Relaxed crystal structures

LaB3O6 (P21), relaxed in r2SCAN:
{"group": "P2_1", "cell": {"a": 9.589, "b": 4.253, "c": 4.519, "beta": 105.64}, "sites": [["La", "2a", 0.3136, 0.46, 0.8576], ["B", "2a", 0.1477, 0.9863, 0.2582], ["B", "2a", 0.9989, 0.9619, 0.6788], ["B", "2a", 0.4262, 0.995, 0.3755], ["O", "2a", 0.2892, 0.8883, 0.4392], ["O", "2a", 0.1234, 0.9131, 0.9326], ["O", "2a", 0.1331, 0.3229, 0.3038], ["O", "2a", 0.9675, 0.3176, 0.6093], ["O", "2a", 0.4433, 0.3384, 0.4343], ["O", "2a", 0.4199, 0.9487, 0.0581]]}

LaB3O6 (P21), relaxed in PBE:
{"group": "P2_1", "cell": {"a": 9.744, "b": 4.26, "c": 4.578, "beta": 106.63}, "sites": [["La", "2a", 0.3179, 0.37, 0.8411], ["B", "2a", 0.1468, 0.9483, 0.2585], ["B", "2a", 0.0007, 0.9238, 0.6785], ["B", "2a", 0.4246, 0.7974, 0.3785], ["O", "2a", 0.2889, 0.8662, 0.4555], ["O", "2a", 0.1255, 0.8752, 0.9364], ["O", "2a", 0.1304, 0.2848, 0.3065], ["O", "2a", 0.9678, 0.2793, 0.6092], ["O", "2a", 0.4455, 0.4484, 0.4176], ["O", "2a", 0.4182, 0.8718, 0.069]]}
